Relaxed structures: P21/m In6S7(100) on Fd-3m Ge(110)

1 cell of In6S7(100) on 3 of Ge(110), with [010] along [1-10]; the film is strained by +3.0% and −1.4% in the plane and −0.7% along its normal. The learned potential PET-MAD placed the film on the substrate, for up to three pairs of terminations. DFT then relaxed up to 6 Å on each side of the interface, with the rest of the substrate held and the rest of the film rigid, and the same atoms of each slab alone.

The interface (66 Ge, 6 H, 36 In and 42 S atoms), relaxed in r2SCAN+rVV10:
150
Lattice="4.0008 0 0 0 16.974 0 0 0 64" pbc="T T F"
H 0.011 1.942 7.46
H 2.002 5.136 7.456
H 0.011 7.6 7.46
H 2.002 10.793 7.456
H 0.011 13.258 7.46
H 2.002 16.451 7.456
Ge 0.004 2.852 8.702
Ge 2.004 4.229 8.702
Ge 0.004 8.509 8.702
Ge 2.004 9.887 8.702
Ge 0.004 14.168 8.702
Ge 2.004 15.545 8.702
Ge 2.004 0.001 10.674
Ge 0.004 1.418 10.673
Ge 2.004 5.659 10.674
Ge 0.004 7.076 10.673
Ge 2.004 11.317 10.674
Ge 0.004 12.734 10.673
Ge 0.002 2.829 12.676
Ge 2.003 4.246 12.675
Ge 0.002 8.487 12.676
Ge 2.003 9.904 12.675
Ge 0.002 14.145 12.676
Ge 2.003 15.562 12.675
Ge 2 0 14.676
Ge 0 1.415 14.676
Ge 2 5.658 14.676
Ge 0 7.072 14.676
Ge 2 11.316 14.676
Ge 0 12.73 14.676
Ge 0 2.829 16.677
Ge 2 4.244 16.677
Ge 0 8.487 16.677
Ge 2 9.902 16.677
Ge 0 14.145 16.677
Ge 2 15.559 16.677
Ge 2 0 18.677
Ge 0 1.415 18.677
Ge 2 5.658 18.677
Ge 0 7.072 18.677
Ge 2 11.316 18.677
Ge 0 12.73 18.677
Ge 0 2.829 20.678
Ge 2 4.244 20.678
Ge 0 8.487 20.678
Ge 2 9.902 20.678
Ge 0 14.145 20.678
Ge 2 15.559 20.678
Ge 2 0 22.678
Ge 0 1.415 22.678
Ge 2 5.658 22.678
Ge 0 7.072 22.678
Ge 2 11.316 22.678
Ge 0 12.73 22.678
Ge 3.989 14.149 24.633
Ge 1.996 15.539 24.645
Ge 0.008 2.883 24.654
Ge 2.007 4.29 24.713
Ge 3.996 8.439 24.738
Ge 1.989 9.886 24.701
Ge 2.037 0.041 26.563
Ge 0.042 1.413 26.577
Ge 3.938 12.766 26.626
Ge 1.932 11.34 26.69
Ge 2.025 5.566 26.84
Ge 0.01 7.025 26.797
Ge 0.018 14.415 28.442
Ge 2.069 3.897 28.715
Ge 3.842 8.596 28.709
Ge 2.005 15.815 28.677
Ge 0.088 2.438 28.777
Ge 1.883 10.032 28.767
S 0.053 13.407 30.439
S 3.545 7.214 30.486
In 1.004 0.498 30.628
In 2.029 11.855 30.683
In 2.293 4.828 31.116
S 2.382 2.192 32.045
S 0.536 9.929 32.237
In 2.539 8.344 32.56
S 0.321 5.123 32.732
S 0.446 16.268 32.985
S 2.355 12.768 33.061
In 0.446 2.789 33.63
In 2.426 15.149 34.192
In 0.39 11.508 34.273
In 2.37 6.85 34.914
S 2.398 10.337 35.502
S 2.372 4.439 35.734
S 0.368 13.608 35.758
In 0.37 1.308 35.869
S 0.369 7.373 36.44
S 2.37 16.79 36.379
In 2.37 12.26 37.149
In 0.37 4.978 37.406
S 0.369 2.485 38.194
S 0.37 10.956 38.333
In 2.372 8.73 38.41
In 0.368 16.109 38.97
S 2.368 13.88 39.053
S 2.37 5.374 39.188
In 2.37 2.883 39.977
In 0.367 12.576 40.237
S 2.37 0.487 40.939
S 0.369 8.046 41.005
In 2.369 6.553 41.512
S 0.37 3.422 41.646
S 2.371 11.22 41.627
S 0.37 14.331 42.071
In 0.369 1.057 42.507
In 0.367 9.761 42.953
In 2.371 13.216 43.301
In 2.37 4.941 43.747
S 2.368 8.646 44.186
S 2.372 2.582 44.605
S 0.368 11.751 44.629
In 0.37 16.424 44.74
S 0.369 5.515 45.311
S 2.37 14.933 45.25
In 2.37 10.402 46.02
In 0.37 3.12 46.277
S 0.369 0.628 47.065
S 0.37 9.098 47.204
In 2.372 6.872 47.281
In 0.368 14.252 47.841
S 2.368 12.022 47.924
S 2.37 3.516 48.059
In 2.37 1.025 48.848
In 0.367 10.718 49.108
S 2.37 15.603 49.81
S 0.369 6.188 49.876
In 2.369 4.695 50.383
S 0.37 1.564 50.517
S 2.371 9.362 50.498
S 0.37 12.474 50.942
In 0.369 16.097 51.39
In 0.351 7.952 51.804
In 2.333 11.496 52.223
In 2.429 3.484 52.835
S 2.35 6.751 53.077
S 2.383 0.989 53.173
S 0.601 9.925 53.547
In 0.412 14.669 53.84
S 2.415 13.118 54.168
S 0.412 3.655 54.539
In 0.38 1.031 54.691
In 1.95 8.353 54.958
S 0.403 16.021 55.954
S 3.922 7.78 56.402
In 2.944 5.188 56.545

The strained slab of P21/m In6S7(100) alone (36 In and 42 S atoms), relaxed in r2SCAN+rVV10:
78
Lattice="4.0008 0 0 0 16.974 0 0 0 40.32" pbc="T T F"
In 0.942 0.844 6.801
S 1.914 15.208 6.874
S 2.392 6.99 7.294
In 3.937 14.653 8.299
In 2.383 5 8.561
S 2.408 2.402 8.749
S 0.394 9.893 9.101
In 2.393 8.324 9.415
S 2.609 13.085 9.738
S 0.382 5.079 10.095
S 0.353 16.249 10.189
In 0.427 2.602 10.475
In 0.263 11.491 11.06
In 2.358 15.066 11.459
In 2.378 6.906 11.877
S 2.287 10.533 12.345
S 2.38 4.454 12.748
S 0.376 13.623 12.772
In 0.378 1.323 12.883
S 2.378 16.805 13.393
S 0.377 7.388 13.454
In 2.378 12.275 14.163
In 0.378 4.993 14.42
S 0.377 2.5 15.208
S 0.378 10.97 15.347
In 2.38 8.745 15.424
In 0.376 16.124 15.984
S 2.376 13.895 16.067
S 2.377 5.389 16.202
In 2.378 2.898 16.991
In 0.375 12.591 17.251
S 2.378 0.502 17.953
S 0.377 8.06 18.019
In 2.377 6.568 18.526
S 2.379 11.235 18.642
S 0.378 3.437 18.66
S 0.378 14.346 19.085
In 0.377 1.072 19.521
In 0.375 9.776 19.967
In 2.379 13.231 20.315
In 2.378 4.956 20.761
S 2.376 8.661 21.2
S 2.38 2.596 21.619
S 0.376 11.765 21.643
In 0.378 16.439 21.754
S 0.377 5.53 22.326
S 2.378 14.947 22.264
In 2.378 10.417 23.034
In 0.378 3.135 23.291
S 0.377 0.643 24.079
S 0.378 9.113 24.218
In 2.38 6.887 24.295
S 2.376 12.037 24.938
In 0.376 14.267 24.855
S 2.377 3.531 25.073
In 2.378 1.04 25.862
In 0.375 10.733 26.122
S 2.378 15.618 26.824
S 0.377 6.203 26.89
In 2.377 4.71 27.397
S 0.378 1.579 27.531
S 2.379 9.377 27.513
S 0.378 12.489 27.956
In 0.377 16.112 28.404
In 0.359 7.967 28.818
In 2.34 11.511 29.237
In 2.436 3.499 29.849
S 2.358 6.766 30.091
S 2.391 1.004 30.187
S 0.608 9.939 30.561
In 0.42 14.683 30.855
S 2.423 13.133 31.182
S 0.42 3.67 31.553
In 0.387 1.046 31.705
In 1.958 8.368 31.973
S 0.411 16.036 32.968
S 3.93 7.795 33.416
In 2.952 5.203 33.559

The interface (66 Ge, 6 H, 36 In and 42 S atoms), relaxed in r2SCAN+rVV10:
150
Lattice="4.0008 0 0 0 16.974 0 0 0 64" pbc="T T F"
H 0.011 1.942 7.357
H 2.002 5.136 7.354
H 0.011 7.6 7.357
H 2.002 10.793 7.354
H 0.011 13.258 7.357
H 2.002 16.451 7.354
Ge 0.004 2.852 8.599
Ge 2.004 4.229 8.599
Ge 0.004 8.509 8.599
Ge 2.004 9.887 8.599
Ge 0.004 14.168 8.599
Ge 2.004 15.545 8.599
Ge 2.004 0.001 10.571
Ge 0.004 1.418 10.57
Ge 2.004 5.659 10.571
Ge 0.004 7.076 10.57
Ge 2.004 11.317 10.571
Ge 0.004 12.734 10.57
Ge 0.002 2.829 12.573
Ge 2.003 4.246 12.573
Ge 0.002 8.487 12.573
Ge 2.003 9.904 12.573
Ge 0.002 14.145 12.573
Ge 2.003 15.562 12.573
Ge 2 0 14.574
Ge 0 1.415 14.574
Ge 2 5.658 14.574
Ge 0 7.072 14.574
Ge 2 11.316 14.574
Ge 0 12.73 14.574
Ge 0 2.829 16.574
Ge 2 4.244 16.574
Ge 0 8.487 16.574
Ge 2 9.902 16.574
Ge 0 14.145 16.574
Ge 2 15.559 16.574
Ge 2 0 18.575
Ge 0 1.415 18.575
Ge 2 5.658 18.575
Ge 0 7.072 18.575
Ge 2 11.316 18.575
Ge 0 12.73 18.575
Ge 0 2.829 20.575
Ge 2 4.244 20.575
Ge 0 8.487 20.575
Ge 2 9.902 20.575
Ge 0 14.145 20.575
Ge 2 15.559 20.575
Ge 2 0 22.575
Ge 0 1.415 22.575
Ge 2 5.658 22.575
Ge 0 7.072 22.575
Ge 2 11.316 22.575
Ge 0 12.73 22.575
Ge 1.997 15.513 24.518
Ge 3.992 2.881 24.552
Ge 1.998 4.301 24.623
Ge 0.001 8.452 24.604
Ge 2.002 9.873 24.566
Ge 0.003 14.109 24.605
Ge 1.938 0.032 26.426
Ge 3.941 1.418 26.507
Ge 0.023 12.575 26.535
Ge 2.039 11.177 26.628
Ge 2.004 5.718 26.66
Ge 0.018 7.152 26.712
Ge 1.879 15.425 28.252
Ge 3.931 2.743 28.544
Ge 3.88 14.037 28.518
Ge 1.941 4.156 28.572
Ge 0.203 8.813 28.552
Ge 2.168 10.262 28.908
S 1.881 16.428 30.295
S 0.391 7.417 30.442
In 3.874 1.145 30.654
In 1.705 5.17 30.971
In 3.678 14.24 31.23
S 1.711 2.453 32.114
S 3.473 10.245 32.091
In 1.449 8.667 32.404
S 3.649 5.385 32.662
S 1.697 13.268 32.656
S 3.752 16.288 33.009
In 3.778 3.162 33.714
In 3.48 11.635 34.136
In 1.744 15.307 34.273
In 1.578 7.023 34.724
S 1.499 10.572 35.325
S 1.577 4.558 35.642
S 3.574 13.727 35.666
In 3.576 1.426 35.777
S 3.575 7.491 36.348
S 1.576 16.909 36.287
In 1.576 12.378 37.057
In 3.576 5.096 37.313
S 3.575 2.604 38.102
S 3.576 11.074 38.241
In 1.577 8.849 38.318
In 3.574 16.228 38.878
S 1.573 13.998 38.961
S 1.575 5.492 39.095
In 1.575 3.001 39.885
In 3.574 12.694 40.145
S 1.576 0.605 40.847
S 3.575 8.164 40.913
In 1.575 6.671 41.42
S 1.576 11.338 41.535
S 3.576 3.54 41.554
S 3.576 14.45 41.979
In 3.575 1.175 42.415
In 3.574 9.879 42.861
In 1.577 13.334 43.209
In 1.575 5.06 43.655
S 1.573 8.765 44.094
S 1.577 2.7 44.513
S 3.574 11.869 44.537
In 3.576 16.542 44.648
S 3.575 5.633 45.219
S 1.576 15.051 45.158
In 1.576 10.521 45.928
In 3.576 3.238 46.184
S 3.575 0.746 46.973
S 3.576 9.216 47.112
In 1.577 6.991 47.189
In 3.574 14.37 47.749
S 1.573 12.14 47.832
S 1.575 3.634 47.967
In 1.575 1.143 48.756
In 3.574 10.837 49.016
S 1.576 15.722 49.718
S 3.575 6.306 49.784
In 1.575 4.813 50.291
S 3.576 1.682 50.425
S 1.576 9.48 50.406
S 3.576 12.592 50.85
In 3.426 16.386 51.372
In 3.406 7.962 51.794
In 1.578 11.346 52.164
In 1.346 3.038 52.408
S 1.391 6.822 52.956
In 3.685 14.233 52.995
S 1.698 0.649 53.232
S 3.731 9.996 53.422
S 3.377 3.812 53.945
S 1.666 13.12 54.051
In 0.94 8.275 54.996
In 3.033 1.586 55.167
In 1.004 4.714 56.226
S 2.942 7.822 56.342
S 1.011 1.733 56.65

The strained slab of P21/m In6S7(100) alone (36 In and 42 S atoms), relaxed in r2SCAN+rVV10:
78
Lattice="4.0008 0 0 0 16.974 0 0 0 40.32" pbc="T T F"
S 0.154 4.595 6.558
S 2.227 15.52 6.821
In 0.137 1.643 6.928
In 2.122 4.689 8.043
In 0.228 15.098 8.167
S 3.497 10.114 9.09
S 1.772 2.437 9.207
S 1.402 13.32 9.713
S 3.458 5.58 9.987
In 1.482 8.992 10.155
S 3.733 16.438 10.266
In 3.817 3.179 10.783
In 3.573 11.942 10.93
In 1.724 15.282 11.409
In 1.684 6.841 11.817
S 1.584 10.748 12.194
S 1.565 4.55 12.768
S 3.562 13.719 12.791
In 3.564 1.418 12.902
S 1.564 16.901 13.413
S 3.563 7.484 13.474
In 1.564 12.371 14.182
In 3.564 5.088 14.439
S 3.563 2.596 15.228
In 1.565 8.841 15.444
S 3.564 11.066 15.367
In 3.562 16.22 16.004
S 1.561 13.99 16.087
S 1.563 5.484 16.221
In 1.563 2.994 17.01
In 3.561 12.687 17.271
S 1.564 0.598 17.973
S 3.563 8.156 18.038
In 1.562 6.663 18.546
S 3.564 3.533 18.68
S 1.564 11.331 18.661
S 3.564 14.442 19.105
In 3.563 1.168 19.54
In 3.562 9.871 19.986
In 1.565 13.327 20.335
In 1.563 5.052 20.781
S 1.561 8.757 21.22
S 1.565 2.692 21.639
S 3.562 11.861 21.662
In 3.564 16.534 21.773
S 3.563 5.626 22.345
S 1.564 15.043 22.284
In 1.564 10.513 23.053
In 3.564 3.231 23.31
S 3.563 0.738 24.099
S 3.564 9.208 24.238
In 1.565 6.983 24.315
In 3.562 14.362 24.875
S 1.561 12.132 24.958
S 1.563 3.627 25.092
In 1.563 1.136 25.881
In 3.561 10.829 26.142
S 1.564 15.714 26.844
S 3.563 6.298 26.909
In 1.562 4.806 27.417
S 1.564 9.473 27.532
S 3.564 1.675 27.551
S 3.564 12.584 27.976
In 3.413 16.378 28.498
In 3.394 7.954 28.92
In 1.565 11.339 29.29
In 1.334 3.03 29.534
S 1.379 6.814 30.082
In 3.673 14.225 30.121
S 1.686 0.642 30.357
S 3.719 9.988 30.547
S 3.365 3.804 31.071
S 1.654 13.112 31.176
In 0.928 8.267 32.122
In 3.021 1.578 32.293
In 0.991 4.706 33.352
S 2.93 7.814 33.468
S 0.999 1.725 33.776

The interface (66 Ge, 6 H, 36 In and 42 S atoms), relaxed in r2SCAN+rVV10:
150
Lattice="4.0008 0 0 0 16.974 0 0 0 64" pbc="T T F"
H 0.011 1.942 7.36
H 2.002 5.136 7.356
H 0.011 7.6 7.36
H 2.002 10.793 7.356
H 0.011 13.258 7.36
H 2.002 16.451 7.356
Ge 0.004 2.852 8.601
Ge 2.004 4.229 8.601
Ge 0.004 8.509 8.601
Ge 2.004 9.887 8.601
Ge 0.004 14.168 8.601
Ge 2.004 15.545 8.601
Ge 2.004 0.001 10.573
Ge 0.004 1.418 10.572
Ge 2.004 5.659 10.573
Ge 0.004 7.076 10.572
Ge 2.004 11.317 10.573
Ge 0.004 12.734 10.572
Ge 0.002 2.829 12.575
Ge 2.003 4.246 12.575
Ge 0.002 8.487 12.575
Ge 2.003 9.904 12.575
Ge 0.002 14.145 12.575
Ge 2.003 15.562 12.575
Ge 2 0 14.576
Ge 0 1.415 14.576
Ge 2 5.658 14.576
Ge 0 7.072 14.576
Ge 2 11.316 14.576
Ge 0 12.73 14.576
Ge 0 2.829 16.576
Ge 2 4.244 16.576
Ge 0 8.487 16.576
Ge 2 9.902 16.576
Ge 0 14.145 16.576
Ge 2 15.559 16.576
Ge 2 0 18.577
Ge 0 1.415 18.577
Ge 2 5.658 18.577
Ge 0 7.072 18.577
Ge 2 11.316 18.577
Ge 0 12.73 18.577
Ge 0 2.829 20.577
Ge 2 4.244 20.577
Ge 0 8.487 20.577
Ge 2 9.902 20.577
Ge 0 14.145 20.577
Ge 2 15.559 20.577
Ge 2 0 22.578
Ge 0 1.415 22.578
Ge 2 5.658 22.578
Ge 0 7.072 22.578
Ge 2 11.316 22.578
Ge 0 12.73 22.578
Ge 0.017 2.806 24.565
Ge 2.019 4.212 24.552
Ge 0.011 8.471 24.602
Ge 2.01 9.889 24.556
Ge 0.008 14.185 24.557
Ge 2.008 15.617 24.652
Ge 0.045 6.912 26.491
Ge 2.038 5.521 26.598
Ge 2.018 11.309 26.556
Ge 0.013 12.764 26.555
Ge 2.014 0.091 26.692
Ge 0.011 1.526 26.655
Ge 2.104 9.591 28.332
Ge 3.996 3.198 28.476
Ge 0.012 14.325 28.488
Ge 0.083 8.192 28.58
Ge 2.005 15.714 28.8
Ge 1.996 4.633 28.902
In 0.327 12.307 30.06
S 2.281 10.703 30.338
S 0.024 1.899 30.381
In 2.048 0.472 30.907
In 3.868 7.268 31.094
S 3.84 4.948 32.055
S 1.585 12.913 32.38
S 1.86 7.95 32.628
S 3.669 16.03 32.757
S 1.832 2.04 33.185
In 3.59 11.714 33.445
In 1.842 5.475 33.525
In 1.694 14.85 34.031
In 3.83 1.147 34.39
In 3.694 9.562 35.038
S 3.669 13.502 35.292
S 3.699 7.306 35.861
S 1.694 16.475 35.885
In 1.697 4.174 35.996
S 3.697 2.683 36.506
S 1.696 10.24 36.567
In 3.697 15.127 37.276
In 1.697 7.845 37.533
S 1.696 5.352 38.321
In 3.699 11.597 38.537
S 1.697 13.822 38.46
In 1.695 2.002 39.097
S 3.695 16.746 39.18
S 3.696 8.24 39.315
In 3.697 5.75 40.104
In 1.694 15.443 40.364
S 3.697 3.354 41.066
S 1.696 10.912 41.132
In 3.696 9.419 41.639
S 1.697 6.289 41.773
S 3.698 14.087 41.755
S 1.697 0.224 42.198
In 1.696 3.924 42.634
In 1.694 12.627 43.08
In 3.698 16.083 43.428
In 3.697 7.808 43.874
S 3.695 11.513 44.313
S 3.699 5.448 44.732
S 1.694 14.617 44.756
In 1.697 2.317 44.867
S 3.697 0.825 45.377
S 1.696 8.382 45.438
In 3.697 13.269 46.147
In 1.697 5.987 46.404
S 1.696 3.494 47.193
S 1.697 11.964 47.331
In 3.699 9.739 47.408
In 1.695 0.144 47.968
S 3.695 14.889 48.051
S 3.696 6.383 48.186
In 3.697 3.892 48.975
In 1.694 13.585 49.235
S 3.697 1.496 49.937
S 1.696 9.054 50.003
In 3.696 7.562 50.51
S 1.697 4.431 50.644
S 3.698 12.229 50.626
S 1.697 15.34 51.069
In 1.697 2.038 51.479
In 1.592 10.8 51.938
In 3.694 14.319 52.31
In 3.699 6.396 53.026
S 3.708 3.842 53.266
S 3.561 9.682 53.251
S 1.979 12.909 53.675
In 1.734 0.71 53.939
S 3.752 16.021 54.275
S 1.699 6.54 54.652
In 1.705 4.008 54.793
In 3.024 11.092 55.236
S 1.726 1.979 56.058
In 1.492 14.414 56.157
S 1 11.221 56.666

The strained slab of P21/m In6S7(100) alone (36 In and 42 S atoms), relaxed in r2SCAN+rVV10:
78
Lattice="4.0008 0 0 0 16.974 0 0 0 40.32" pbc="T T F"
S 0.519 0.484 6.758
S 3.779 9.754 7.326
In 0.026 14.313 7.297
In 2.499 0.644 8.173
In 3.8 7.725 8.597
S 3.804 5.199 8.763
S 1.757 12.693 9.134
In 3.777 11.013 9.442
S 3.533 15.807 9.76
S 1.798 7.91 10.138
S 1.959 2.049 10.161
In 1.804 5.362 10.393
In 1.848 14.365 11.115
In 3.925 0.951 11.469
In 3.799 9.705 11.92
S 3.847 13.363 12.364
S 3.804 7.306 12.759
S 1.8 16.475 12.783
In 1.802 4.175 12.894
S 3.803 2.683 13.405
S 1.801 10.24 13.466
In 3.802 15.127 14.174
In 1.802 7.845 14.431
S 1.801 5.353 15.22
In 3.804 11.597 15.436
S 1.802 13.823 15.358
In 1.8 2.002 15.996
S 3.8 16.747 16.079
S 3.802 8.241 16.213
In 3.802 5.75 17.002
In 1.799 15.443 17.263
S 3.803 3.354 17.965
S 1.801 10.912 18.03
In 3.801 9.42 18.538
S 1.802 6.289 18.672
S 3.803 14.087 18.653
S 1.802 0.225 19.096
In 1.801 3.924 19.532
In 1.8 12.628 19.978
In 3.803 16.083 20.327
In 3.802 7.809 20.773
S 3.8 11.514 21.212
S 3.804 5.449 21.631
S 1.8 14.618 21.654
In 1.802 2.317 21.765
S 3.803 0.826 22.276
S 1.801 8.382 22.337
In 3.802 13.269 23.045
In 1.802 5.987 23.302
S 1.801 3.495 24.091
S 1.802 11.965 24.229
In 3.804 9.74 24.307
In 1.8 0.145 24.867
S 3.8 14.889 24.95
S 3.802 6.383 25.084
In 3.802 3.892 25.873
In 1.799 13.585 26.134
S 3.803 1.496 26.836
S 1.801 9.055 26.901
In 3.801 7.562 27.409
S 1.802 4.431 27.543
S 3.803 12.229 27.524
S 1.802 15.341 27.968
In 1.802 2.038 28.377
In 1.697 10.8 28.836
In 3.799 14.319 29.209
In 3.804 6.396 29.924
S 3.666 9.683 30.149
S 3.813 3.843 30.164
S 2.084 12.91 30.573
In 1.839 0.71 30.838
S 3.857 16.022 31.173
S 1.804 6.541 31.551
In 1.81 4.008 31.692
In 3.129 11.093 32.135
S 1.831 1.98 32.956
In 1.597 14.415 33.056
S 1.105 11.221 33.565
